Relaxed structures from a DFT study of gaseous Mo(C6H6)(CO); name: (benzene)(carbonyl)molybdenum

They can include metastable forms and fragments. An ion may have rearranged or come apart. Learned potentials proposed many of the starting structures.

The neutral form of Mo(C6H6)(CO) (7 C, 6 H, 1 Mo and 1 O atoms, singlet), relaxed in ωB97X-D3(BJ):
15
pbc="F F F"
Mo 0.44 -1.069 0.281
C -1.704 -0.5 -0.164
C -0.999 -0.532 -1.381
C 0.266 0.144 -1.512
C 0.712 0.981 -0.441
C -0.003 1.014 0.791
C -1.173 0.211 0.971
H -2.609 -1.102 -0.047
H -1.363 -1.159 -2.199
H 0.824 0.104 -2.45
H 1.655 1.523 -0.539
H 0.395 1.58 1.635
H -1.71 0.222 1.921
C 2.152 -0.859 1.286
O 3.114 -0.557 1.848

The cation of Mo(C6H6)(CO) (7 C, 6 H, 1 Mo and 1 O atoms, charge +1, doublet), relaxed in ωB97X-D3(BJ):
15
pbc="F F F"
Mo 0.599 -1.05 0.049
C -1.575 -0.568 -0.088
C -1.083 -0.465 -1.412
C 0.08 0.308 -1.643
C 0.686 1.062 -0.583
C 0.128 1.033 0.722
C -0.979 0.183 0.979
H -2.404 -1.247 0.129
H -1.547 -1.029 -2.224
H 0.54 0.311 -2.635
H 1.592 1.642 -0.771
H 0.582 1.609 1.53
H -1.358 0.082 1.998
C 2.011 -1.031 1.545
O 2.726 -0.838 2.404

The anion of Mo(C6H6)(CO) (7 C, 6 H, 1 Mo and 1 O atoms, charge -1, doublet), relaxed in ωB97X-D3(BJ):
15
pbc="F F F"
Mo 0.518 -0.882 0.344
C -1.666 -0.54 -0.123
C -0.944 -0.595 -1.354
C 0.248 0.192 -1.543
C 0.637 1.111 -0.505
C -0.087 1.165 0.732
C -1.218 0.303 0.957
H -2.51 -1.218 0.036
H -1.245 -1.313 -2.123
H 0.791 0.154 -2.491
H 1.546 1.707 -0.626
H 0.275 1.803 1.543
H -1.781 0.348 1.893
C 2.21 -1.032 1.332
O 3.226 -1.204 1.927
